Relaxed structures from a DFT study of these cases:
- trimethoxy(propyl)silane adsorbed on AlN(0001), with NH2 on three in four of the top Al atoms and NH3 on the rest
- the reaction N-H* + Si(nPr)(OMe)3 → N-Si(nPr)(OMe)2* + MeOH (Si(nPr)(OMe)3 = trimethoxy(propyl)silane) on AlN(0001), with NH2 on three in four of the top Al atoms and NH3 on the rest

They can include metastable forms and reference structures, such as a clean host or a free molecule. Learned potentials proposed many of the starting structures, and made any amorphous part.

A slab (Al48C6H52N60O3Si), relaxed in r2SCAN+rVV10 with the first 57 atoms held:
170
Lattice="10.7517 0 0 -5.3759 9.3113 0 0 0 35" pbc="T T F"
H 1.787 0.009 6
H -0.886 1.552 6
H 1.786 3.095 6
H 7.163 3.113 6
H 4.49 4.656 6
H 1.787 6.216 6
H 7.163 6.199 6
H -0.885 7.759 6
H 1.787 9.303 6
N 7.169 0.002 7.022
N 4.48 1.552 7.023
N 9.854 1.552 7.022
N 1.793 3.106 7.022
N 7.169 3.103 7.022
N -0.896 4.656 7.023
N 4.478 4.656 7.022
N -3.583 6.209 7.023
N 1.793 6.206 7.022
N -0.897 7.76 7.023
N 4.48 7.759 7.023
N -3.583 9.31 7.023
Al 3.621 0.063 7.587
Al 0.896 1.552 7.617
Al 6.199 1.552 7.587
Al 3.62 3.04 7.587
Al -1.755 3.167 7.587
Al 0.823 4.656 7.587
Al 6.272 4.656 7.617
Al -1.755 6.144 7.587
Al 3.62 6.271 7.587
Al 0.896 7.76 7.617
Al 6.199 7.759 7.587
Al 3.621 9.248 7.587
N 3.584 0 9.482
N 8.96 0 9.482
N 0.896 1.552 9.482
N 6.272 1.552 9.482
N -1.792 3.104 9.482
N 3.584 3.104 9.482
N 0.896 4.656 9.482
N 6.272 4.656 9.482
N -1.792 6.208 9.482
N 3.584 6.208 9.482
N -4.48 7.759 9.482
N 0.896 7.759 9.482
Al 1.792 0 10.07
Al 7.168 0 10.07
Al -0.896 1.552 10.07
Al 4.48 1.552 10.07
Al 1.792 3.104 10.07
Al 7.168 3.104 10.07
Al -0.896 4.656 10.07
Al 4.48 4.656 10.07
Al -3.584 6.208 10.07
Al 1.792 6.208 10.07
Al -0.896 7.759 10.07
Al 4.48 7.759 10.07
N 1.791 0.007 11.947
N 1.786 3.102 11.95
N 4.484 4.651 11.95
N 1.793 6.214 11.949
N 7.163 6.203 11.946
N -0.89 7.758 11.946
N -0.893 1.549 11.952
N 4.481 1.554 11.958
N 7.169 3.108 11.952
N -0.895 4.655 11.957
N 4.479 7.759 11.957
N 1.788 9.31 11.952
Al 8.953 0.002 12.567
Al 0.895 1.554 12.582
Al 6.278 1.556 12.569
Al 3.576 3.106 12.565
Al 8.96 3.097 12.567
Al 0.903 4.661 12.563
Al 6.271 4.654 12.582
Al -1.797 6.212 12.554
Al 3.585 6.199 12.562
Al -4.474 7.761 12.553
Al 0.897 7.76 12.583
Al -1.792 9.305 12.556
N 3.563 3.1 14.448
N 0.903 4.675 14.446
N -1.802 6.213 14.43
N 3.597 6.193 14.442
N -4.47 7.765 14.429
N -1.788 9.3 14.432
N 0.895 1.553 14.461
N 6.274 1.564 14.455
N -1.782 3.096 14.452
N 6.271 4.655 14.46
N 0.897 7.76 14.462
N 3.572 9.305 14.453
Al 4.473 1.549 14.976
Al -0.897 4.665 14.967
Al 4.488 7.753 14.968
Al 1.8 0.003 15.059
Al 7.154 0.004 15.091
Al 9.858 1.536 15.086
Al 1.768 3.114 15.083
Al 7.179 3.114 15.089
Al 4.482 4.632 15.08
Al 1.813 6.223 15.079
Al 7.161 6.211 15.065
Al -0.896 7.75 15.068
N 7.008 0.048 16.937
N 1.857 0.079 16.925
N 9.884 1.373 16.93
N 4.408 1.485 16.909
N 1.572 3.13 16.925
N 7.303 3.218 16.935
N 4.564 4.469 16.913
N -0.908 4.734 16.901
N 7.067 6.223 16.932
N 1.937 6.367 16.919
N -0.853 7.647 16.933
N 4.567 7.725 16.903
H 0.982 0.516 17.219
H 5.194 0.914 17.241
H 3.511 1.032 17.176
H -0.104 4.184 17.232
H -1.791 4.324 17.227
H 7.117 5.249 17.235
H -0.85 5.735 17.182
H 5.406 7.178 17.183
H -0.033 8.171 17.238
H 4.653 8.695 17.228
H 4.483 2.435 17.287
H 3.697 7.304 17.25
H 7.165 0.908 17.44
H 9.046 1.078 17.41
H 1.817 2.28 17.417
H 7.956 2.611 17.41
H 5.17 5.104 17.416
H 2.494 5.703 17.436
H 1.086 6.533 17.44
H -2.887 6.655 17.384
H -1.622 8.116 17.398
H -3.536 8.485 17.38
H -0.378 2.074 17.47
H 6.438 3.285 17.458
H 1.91 3.903 17.481
H 3.752 4.307 17.49
H 1.98 8.569 17.464
H 2.583 1.304 19.312
H 0.348 0 19.417
H 0.605 5.174 19.533
H 0.434 2.516 19.583
H 5.493 5.041 19.616
O 2.593 4.603 19.654
H 6.695 3.755 19.827
H 1.774 6.474 19.834
O 4.757 3.135 20.034
C 1.518 5.441 20.073
C 5.746 4.148 20.193
C 0.092 0.527 20.338
C 2.324 1.75 20.279
H 9.757 0.638 20.373
C 0.798 1.877 20.395
Si 3.214 3.355 20.513
H 2.696 1.041 21.031
H 1.345 5.355 21.147
H 5.855 4.427 21.246
H -4.982 9.206 21.177
H 0.532 2.39 21.326
O 3.134 3.857 22.074
H 4.535 2.599 22.971
C 3.547 3.036 23.153
H 2.833 2.224 23.326
H 3.599 3.651 24.051

A slab (Al48H36N60), relaxed in r2SCAN+rVV10 with the first 57 atoms held:
144
Lattice="10.7517 0 0 -5.3759 9.3113 0 0 0 35" pbc="T T F"
H 1.787 0.009 6
H -0.886 1.552 6
H 1.786 3.095 6
H 7.163 3.113 6
H 4.49 4.656 6
H 1.787 6.216 6
H 7.163 6.199 6
H -0.885 7.759 6
H 1.787 9.303 6
N 7.169 0.002 7.022
N 4.48 1.552 7.023
N 9.854 1.552 7.022
N 1.793 3.106 7.022
N 7.169 3.103 7.022
N -0.896 4.656 7.023
N 4.478 4.656 7.022
N -3.583 6.209 7.023
N 1.793 6.206 7.022
N -0.897 7.76 7.023
N 4.48 7.759 7.023
N -3.583 9.31 7.023
Al 3.621 0.063 7.587
Al 0.896 1.552 7.617
Al 6.199 1.552 7.587
Al 3.62 3.04 7.587
Al -1.755 3.167 7.587
Al 0.823 4.656 7.587
Al 6.272 4.656 7.617
Al -1.755 6.144 7.587
Al 3.62 6.271 7.587
Al 0.896 7.76 7.617
Al 6.199 7.759 7.587
Al 3.621 9.248 7.587
N 3.584 0 9.482
N 8.96 0 9.482
N 0.896 1.552 9.482
N 6.272 1.552 9.482
N -1.792 3.104 9.482
N 3.584 3.104 9.482
N 0.896 4.656 9.482
N 6.272 4.656 9.482
N -1.792 6.208 9.482
N 3.584 6.208 9.482
N -4.48 7.759 9.482
N 0.896 7.759 9.482
Al 1.792 0 10.07
Al 7.168 0 10.07
Al -0.896 1.552 10.07
Al 4.48 1.552 10.07
Al 1.792 3.104 10.07
Al 7.168 3.104 10.07
Al -0.896 4.656 10.07
Al 4.48 4.656 10.07
Al -3.584 6.208 10.07
Al 1.792 6.208 10.07
Al -0.896 7.759 10.07
Al 4.48 7.759 10.07
N 1.791 0.005 11.947
N -0.89 1.553 11.947
N 1.792 6.211 11.95
N 7.162 6.205 11.949
N -0.892 7.759 11.949
N 1.789 9.307 11.948
N 4.48 1.553 11.956
N 1.79 3.102 11.952
N 7.168 3.11 11.95
N -0.898 4.656 11.958
N 4.484 4.652 11.952
N 4.481 7.757 11.958
Al 8.958 0.006 12.556
Al 0.897 1.551 12.583
Al 6.278 1.553 12.558
Al 3.58 3.106 12.569
Al 8.96 3.097 12.564
Al 0.9 4.658 12.562
Al 6.271 4.656 12.584
Al -1.8 6.213 12.561
Al 3.583 6.199 12.565
Al -4.473 7.764 12.562
Al 0.896 7.757 12.579
Al -1.795 9.307 12.562
N 8.961 0.009 14.432
N 6.281 1.555 14.434
N -1.788 3.096 14.447
N 0.896 4.664 14.445
N -1.809 6.212 14.44
N -4.476 7.769 14.444
N -1.795 9.306 14.441
N 0.898 1.55 14.461
N 3.578 3.099 14.456
N 6.269 4.656 14.465
N 3.588 6.196 14.451
N 0.896 7.753 14.457
Al 4.487 1.542 14.979
Al -0.901 4.66 14.973
Al 4.476 7.766 14.96
Al 1.791 0.002 15.088
Al -0.891 1.553 15.086
Al 1.785 3.103 15.079
Al 7.173 3.105 15.074
Al 4.481 4.639 15.09
Al 1.796 6.211 15.081
Al 7.15 6.212 15.078
Al -0.894 7.753 15.069
Al 1.791 9.309 15.066
N 1.824 0.009 16.932
N 7.103 0.018 16.925
N 4.604 1.444 16.913
N 9.808 1.51 16.937
N 1.768 3.045 16.936
N 7.241 3.189 16.934
N 4.473 4.472 16.931
N -1.014 4.748 16.909
N 1.895 6.29 16.932
N 6.984 6.255 16.935
N -0.889 7.642 16.93
N 4.46 7.746 16.898
H 5.487 0.93 17.149
H -1.9 4.276 17.184
H -1.022 5.759 17.171
H 5.304 7.223 17.201
H 3.592 7.285 17.203
H 7.929 0.489 17.29
H 3.797 0.955 17.297
H 4.642 2.39 17.295
H 0.91 2.606 17.251
H 6.345 3.558 17.252
H 7.028 5.326 17.341
H -1.703 8.136 17.292
H 1.804 8.375 17.27
H 4.459 8.704 17.253
H 1.854 0.885 17.437
H -0.149 1.151 17.446
H 7.328 2.296 17.403
H 1.792 3.949 17.39
H 3.687 4.034 17.392
H -0.231 4.283 17.356
H 2.536 5.654 17.386
H -3.035 6.77 17.408
H -0.098 8.108 17.359
H 9.318 2.186 17.504
H 1.06 6.38 17.495
H -3.882 8.584 17.534
H 4.902 5.144 17.551

A slab (Al48C5H48N60O2Si), relaxed in r2SCAN+rVV10 with the first 57 atoms held:
164
Lattice="10.7517 0 0 -5.3759 9.3113 0 0 0 35" pbc="T T F"
H 1.787 0.009 6
H -0.886 1.552 6
H 1.786 3.095 6
H 7.163 3.113 6
H 4.49 4.656 6
H 1.787 6.216 6
H 7.163 6.199 6
H -0.885 7.759 6
H 1.787 9.303 6
N 7.169 0.002 7.022
N 4.48 1.552 7.023
N 9.854 1.552 7.022
N 1.793 3.106 7.022
N 7.169 3.103 7.022
N -0.896 4.656 7.023
N 4.478 4.656 7.022
N -3.583 6.209 7.023
N 1.793 6.206 7.022
N -0.897 7.76 7.023
N 4.48 7.759 7.023
N -3.583 9.31 7.023
Al 3.621 0.063 7.587
Al 0.896 1.552 7.617
Al 6.199 1.552 7.587
Al 3.62 3.04 7.587
Al -1.755 3.167 7.587
Al 0.823 4.656 7.587
Al 6.272 4.656 7.617
Al -1.755 6.144 7.587
Al 3.62 6.271 7.587
Al 0.896 7.76 7.617
Al 6.199 7.759 7.587
Al 3.621 9.248 7.587
N 3.584 0 9.482
N 8.96 0 9.482
N 0.896 1.552 9.482
N 6.272 1.552 9.482
N -1.792 3.104 9.482
N 3.584 3.104 9.482
N 0.896 4.656 9.482
N 6.272 4.656 9.482
N -1.792 6.208 9.482
N 3.584 6.208 9.482
N -4.48 7.759 9.482
N 0.896 7.759 9.482
Al 1.792 0 10.07
Al 7.168 0 10.07
Al -0.896 1.552 10.07
Al 4.48 1.552 10.07
Al 1.792 3.104 10.07
Al 7.168 3.104 10.07
Al -0.896 4.656 10.07
Al 4.48 4.656 10.07
Al -3.584 6.208 10.07
Al 1.792 6.208 10.07
Al -0.896 7.759 10.07
Al 4.48 7.759 10.07
N 1.791 0.003 11.946
N 7.166 -0.001 11.945
N -0.89 1.553 11.944
N -0.894 7.762 11.943
N 4.478 1.558 11.963
N 1.799 3.099 11.956
N 7.164 3.112 11.951
N -0.894 4.654 11.952
N 4.482 4.652 11.954
N 1.794 6.21 11.953
N 7.159 6.201 11.953
N 4.478 7.755 11.958
Al -1.796 6.212 12.546
Al 8.959 0.005 12.553
Al 0.898 1.551 12.576
Al 6.277 1.555 12.56
Al 3.588 3.113 12.592
Al 8.957 3.098 12.556
Al 0.902 4.652 12.558
Al 6.261 4.653 12.597
Al 3.587 6.194 12.576
Al -4.477 7.764 12.559
Al 0.894 7.762 12.568
Al -1.795 9.31 12.564
N 8.963 0.009 14.429
N 0.898 1.546 14.449
N 6.282 1.556 14.436
N 8.961 3.099 14.437
N 0.899 4.648 14.438
N -1.797 6.209 14.417
N -4.481 7.767 14.44
N 0.892 7.765 14.438
N -1.795 9.308 14.443
N 3.593 3.114 14.497
N 6.253 4.653 14.485
N 3.592 6.191 14.466
Al 4.491 1.543 15
Al -0.897 4.658 14.957
Al -3.587 6.213 15.039
Al 4.476 7.765 14.974
Al -0.887 1.557 15.069
Al 1.785 3.09 15.082
Al 7.175 3.105 15.073
Al 1.785 6.217 15.052
Al -0.892 7.75 15.064
Al -3.585 9.306 15.083
Al 1.795 9.31 15.055
Al 4.47 4.653 15.182
N 7.12 0.019 16.916
N 4.608 1.341 16.911
N 9.863 1.525 16.923
N 1.927 2.986 16.909
N 7.265 3.183 16.933
N -0.937 4.754 16.896
N 1.875 6.333 16.884
N 7.041 6.256 16.877
N -0.864 7.604 16.921
N 4.4 7.826 16.915
N -3.49 9.295 16.938
H 5.511 0.836 17.102
N 4.582 4.785 17.074
H 5.409 5.425 17.056
H -0.989 5.777 17.139
H 3.834 0.758 17.237
H -1.768 4.233 17.22
H 3.521 7.347 17.183
H 4.366 8.811 17.215
H 7.926 0.5 17.307
H 1.922 0.947 17.271
H 2.709 3.45 17.342
H 6.404 3.604 17.276
H -0.089 4.365 17.299
H 2.387 5.558 17.278
H -3.284 7.046 17.339
H 5.19 7.332 17.335
H -1.7 8.038 17.309
H 1.819 8.376 17.261
H -0.002 1.388 17.383
H 7.285 2.281 17.394
H 7.37 5.428 17.356
H 1.012 6.42 17.404
H -0.091 8.09 17.359
H 4.621 2.174 17.5
H 9.314 2.186 17.454
H -4.148 8.801 17.521
H 1.177 2.935 17.579
Si 4.427 4.653 18.771
O 4.818 3.086 19.136
H 1.95 4.622 19.104
H 2.654 6.18 19.446
H 7.193 4.456 19.462
C 2.803 5.103 19.593
O 5.472 5.641 19.576
H -3.303 6.205 19.626
C 6.814 5.371 19.933
H 6.052 1.916 20.277
C 5.137 2.505 20.386
H 4.331 1.841 20.709
H 6.889 5.262 21.019
C 2.753 4.794 21.093
H 5.296 3.262 21.158
H 2.811 3.714 21.252
H 0.594 4.894 21.276
H 3.627 5.229 21.588
H 1.415 6.412 21.633
C 1.481 5.327 21.745
H 1.445 5.095 22.811

A slab (Al48C5H48N60O2Si), relaxed in r2SCAN+rVV10 with the first 57 atoms held:
164
Lattice="10.7517 0 0 -5.3759 9.3113 0 0 0 35" pbc="T T F"
H 1.787 0.009 6
H -0.886 1.552 6
H 1.786 3.095 6
H 7.163 3.113 6
H 4.49 4.656 6
H 1.787 6.216 6
H 7.163 6.199 6
H -0.885 7.759 6
H 1.787 9.303 6
N 7.169 0.002 7.022
N 4.48 1.552 7.023
N 9.854 1.552 7.022
N 1.793 3.106 7.022
N 7.169 3.103 7.022
N -0.896 4.656 7.023
N 4.478 4.656 7.022
N -3.583 6.209 7.023
N 1.793 6.206 7.022
N -0.897 7.76 7.023
N 4.48 7.759 7.023
N -3.583 9.31 7.023
Al 3.621 0.063 7.587
Al 0.896 1.552 7.617
Al 6.199 1.552 7.587
Al 3.62 3.04 7.587
Al -1.755 3.167 7.587
Al 0.823 4.656 7.587
Al 6.272 4.656 7.617
Al -1.755 6.144 7.587
Al 3.62 6.271 7.587
Al 0.896 7.76 7.617
Al 6.199 7.759 7.587
Al 3.621 9.248 7.587
N 3.584 0 9.482
N 8.96 0 9.482
N 0.896 1.552 9.482
N 6.272 1.552 9.482
N -1.792 3.104 9.482
N 3.584 3.104 9.482
N 0.896 4.656 9.482
N 6.272 4.656 9.482
N -1.792 6.208 9.482
N 3.584 6.208 9.482
N -4.48 7.759 9.482
N 0.896 7.759 9.482
Al 1.792 0 10.07
Al 7.168 0 10.07
Al -0.896 1.552 10.07
Al 4.48 1.552 10.07
Al 1.792 3.104 10.07
Al 7.168 3.104 10.07
Al -0.896 4.656 10.07
Al 4.48 4.656 10.07
Al -3.584 6.208 10.07
Al 1.792 6.208 10.07
Al -0.896 7.759 10.07
Al 4.48 7.759 10.07
N 1.79 0.004 11.947
N -0.889 1.553 11.947
N -0.893 7.76 11.941
N 1.791 9.309 11.943
N 4.476 1.557 11.961
N 1.798 3.1 11.958
N 7.161 3.113 11.95
N -0.893 4.654 11.95
N 4.481 4.655 11.955
N 1.796 6.211 11.955
N 7.161 6.199 11.953
N 4.479 7.755 11.959
Al -1.794 6.21 12.547
Al 8.959 0.005 12.554
Al 0.899 1.552 12.581
Al 6.276 1.553 12.555
Al 3.587 3.115 12.589
Al 8.954 3.1 12.553
Al 0.902 4.655 12.562
Al 6.258 4.655 12.6
Al 3.589 6.198 12.583
Al -4.475 7.76 12.557
Al 0.894 7.762 12.569
Al -1.794 9.306 12.558
N 8.962 0.008 14.429
N 6.28 1.549 14.427
N 8.95 3.101 14.43
N 0.896 4.656 14.442
N -1.792 6.206 14.419
N -4.471 7.763 14.436
N 0.891 7.766 14.44
N -1.792 9.299 14.434
N 0.9 1.552 14.461
N 3.592 3.115 14.492
N 6.245 4.656 14.491
N 3.596 6.2 14.478
Al 4.491 1.541 14.983
Al -0.903 4.652 14.968
Al -3.579 6.208 15.045
Al 4.489 7.774 14.983
Al 1.798 0.003 15.07
Al 7.171 0.001 15.061
Al -0.897 1.557 15.067
Al 1.783 3.103 15.086
Al 7.163 3.099 15.067
Al 1.785 6.223 15.052
Al -0.891 7.746 15.062
Al 4.464 4.654 15.194
N 1.878 0.045 16.931
N 4.514 1.346 16.889
N -0.87 1.521 16.927
N 7.175 3.132 16.927
N 1.682 3.153 16.933
N -0.936 4.651 16.909
N 7.142 6.222 16.899
N 1.896 6.327 16.875
N -0.86 7.61 16.926
N 4.533 7.922 16.92
N 1.734 9.299 16.92
H 3.653 0.827 17.147
H 5.361 0.788 17.127
N 4.566 4.836 17.095
H 5.347 5.51 17.113
H -0.069 2.065 17.249
H 6.316 3.582 17.239
H -1.791 4.166 17.221
H -0.937 5.641 17.217
H 1.826 8.319 17.198
H 4.55 8.939 17.162
H 2.025 4.03 17.299
H -0.109 4.15 17.256
H 7.226 5.284 17.278
H 2.668 5.8 17.262
H -2.826 6.71 17.317
H 3.686 7.497 17.299
H 5.355 7.451 17.308
H -0.017 8.009 17.323
H 7.873 0.453 17.396
H 1.141 0.596 17.356
H 9.088 1.974 17.367
H 7.128 2.22 17.369
H -1.603 8.131 17.38
H -3.586 8.45 17.375
H 4.551 2.176 17.481
H 2.122 2.419 17.473
H 1.105 6.272 17.498
Si 4.363 4.632 18.786
O 4.612 3.024 19.087
H 1.884 4.805 19.105
H 2.83 7.254 19.199
H 7.127 4.245 19.409
O 5.471 5.507 19.628
C 2.773 5.126 19.655
H -3.277 5.966 19.661
C 6.805 5.148 19.939
H 0.484 6.765 19.854
C 2.638 6.602 20.056
H 4.483 1.315 20.195
C 4.687 2.378 20.342
H 2.757 4.525 20.574
C 1.257 6.929 20.611
H 5.688 2.487 20.77
H 3.41 6.841 20.792
H 1.189 7.971 20.932
H 6.893 4.978 21.016
H 3.957 2.777 21.051
H 1.018 6.295 21.468

A slab (Al48C6H52N60O3Si), relaxed in r2SCAN+rVV10 with the first 57 atoms held:
170
Lattice="10.7517 0 0 -5.3759 9.3113 0 0 0 35" pbc="T T F"
H 1.787 0.009 6
H -0.886 1.552 6
H 1.786 3.095 6
H 7.163 3.113 6
H 4.49 4.656 6
H 1.787 6.216 6
H 7.163 6.199 6
H -0.885 7.759 6
H 1.787 9.303 6
N 7.169 0.002 7.022
N 4.48 1.552 7.023
N 9.854 1.552 7.022
N 1.793 3.106 7.022
N 7.169 3.103 7.022
N -0.896 4.656 7.023
N 4.478 4.656 7.022
N -3.583 6.209 7.023
N 1.793 6.206 7.022
N -0.897 7.76 7.023
N 4.48 7.759 7.023
N -3.583 9.31 7.023
Al 3.621 0.063 7.587
Al 0.896 1.552 7.617
Al 6.199 1.552 7.587
Al 3.62 3.041 7.587
Al -1.755 3.167 7.587
Al 0.823 4.656 7.587
Al 6.272 4.656 7.617
Al -1.755 6.144 7.587
Al 3.62 6.271 7.587
Al 0.896 7.76 7.617
Al 6.199 7.759 7.587
Al 3.621 9.248 7.587
N 3.584 0 9.482
N 8.96 0 9.482
N 0.896 1.552 9.482
N 6.272 1.552 9.482
N -1.792 3.104 9.482
N 3.584 3.104 9.482
N 0.896 4.656 9.482
N 6.272 4.656 9.482
N -1.792 6.207 9.482
N 3.584 6.207 9.482
N -4.48 7.759 9.482
N 0.896 7.759 9.482
Al 1.792 0 10.07
Al 7.168 0 10.07
Al -0.896 1.552 10.07
Al 4.48 1.552 10.07
Al 1.792 3.104 10.07
Al 7.168 3.104 10.07
Al -0.896 4.656 10.07
Al 4.48 4.656 10.07
Al -3.584 6.207 10.07
Al 1.792 6.207 10.07
Al -0.896 7.759 10.07
Al 4.48 7.759 10.07
N 1.791 0.007 11.946
N 1.786 3.103 11.95
N 7.163 6.203 11.946
N -0.889 7.757 11.947
N -0.893 1.549 11.952
N 4.482 1.554 11.958
N 7.169 3.108 11.953
N -0.895 4.655 11.959
N 4.484 4.651 11.951
N 1.793 6.213 11.951
N 4.478 7.759 11.958
N 1.787 9.31 11.953
Al 8.952 0.003 12.567
Al 0.896 1.554 12.58
Al 6.279 1.555 12.57
Al 3.575 3.106 12.564
Al 8.96 3.098 12.567
Al 0.903 4.662 12.566
Al 6.272 4.654 12.582
Al -1.797 6.213 12.555
Al 3.585 6.199 12.564
Al -4.473 7.762 12.553
Al 0.898 7.759 12.586
Al -1.792 9.304 12.553
N 3.562 3.098 14.447
N 0.902 4.674 14.449
N -1.804 6.214 14.432
N 3.598 6.192 14.447
N -4.47 7.768 14.428
N -1.789 9.3 14.428
N 0.896 1.554 14.458
N 6.276 1.563 14.457
N -1.782 3.098 14.452
N 6.273 4.655 14.462
N 0.898 7.757 14.466
N 3.571 9.308 14.451
Al 4.473 1.546 14.97
Al -0.897 4.667 14.969
Al 4.487 7.757 14.965
Al 1.801 0.006 15.06
Al 7.156 0.002 15.099
Al 9.86 1.539 15.081
Al 1.766 3.111 15.084
Al 7.181 3.114 15.091
Al 4.484 4.63 15.074
Al 1.814 6.22 15.089
Al 7.159 6.215 15.066
Al -0.896 7.753 15.066
N 1.874 0.106 16.922
N 7.012 0.07 16.942
N 9.886 1.383 16.926
N 4.406 1.497 16.903
N 1.569 3.185 16.927
N 7.289 3.234 16.939
N 4.545 4.445 16.915
N -0.937 4.757 16.903
N 7.05 6.244 16.934
N 1.924 6.353 16.92
N -0.869 7.663 16.933
N 4.583 7.761 16.895
H 1.03 0.585 17.235
H 5.194 0.929 17.231
H 3.504 1.05 17.175
H 4.487 2.461 17.248
H -1.834 4.36 17.214
H 7.082 5.274 17.248
H -0.872 5.759 17.176
H 5.418 7.206 17.176
H -0.045 8.172 17.249
H 4.69 8.74 17.194
H -0.153 4.206 17.268
H 3.719 7.368 17.276
H 7.132 0.94 17.437
H 9.023 1.126 17.383
H 6.42 3.341 17.448
H 1.795 4.075 17.353
H 3.665 4.308 17.393
H 5.071 5.129 17.444
H -2.898 6.67 17.382
H -1.637 8.157 17.375
H -3.541 8.522 17.397
H -0.383 2.102 17.45
H 1.908 2.439 17.52
H 7.927 2.644 17.451
H 2.575 5.851 17.506
H 1.118 6.596 17.478
H 1.933 8.605 17.517
H 3.667 9.203 19.312
H 0.533 1.256 19.469
H -0.307 6.635 19.506
H 5.839 8.045 19.543
H 0.938 5.385 19.726
H 5.752 5.533 19.667
O 3.712 5.907 19.7
H 4.697 4.114 19.808
O 1.531 7.364 20.019
C 4.838 5.146 20.13
C 0.551 6.335 20.11
C 3.945 8.771 20.279
H 1.883 0.584 20.385
C 0.797 0.695 20.368
C 5.472 8.653 20.378
Si 3.066 7.16 20.528
H 8.953 0.171 21.031
H 0.235 6.193 21.147
H 0.501 1.292 21.234
H 4.94 5.172 21.217
H 5.746 8.109 21.29
O 3.129 6.691 22.101
H 1.728 8.006 22.913
C 2.683 7.528 23.153
H 3.419 8.308 23.373
H 2.55 6.916 24.045
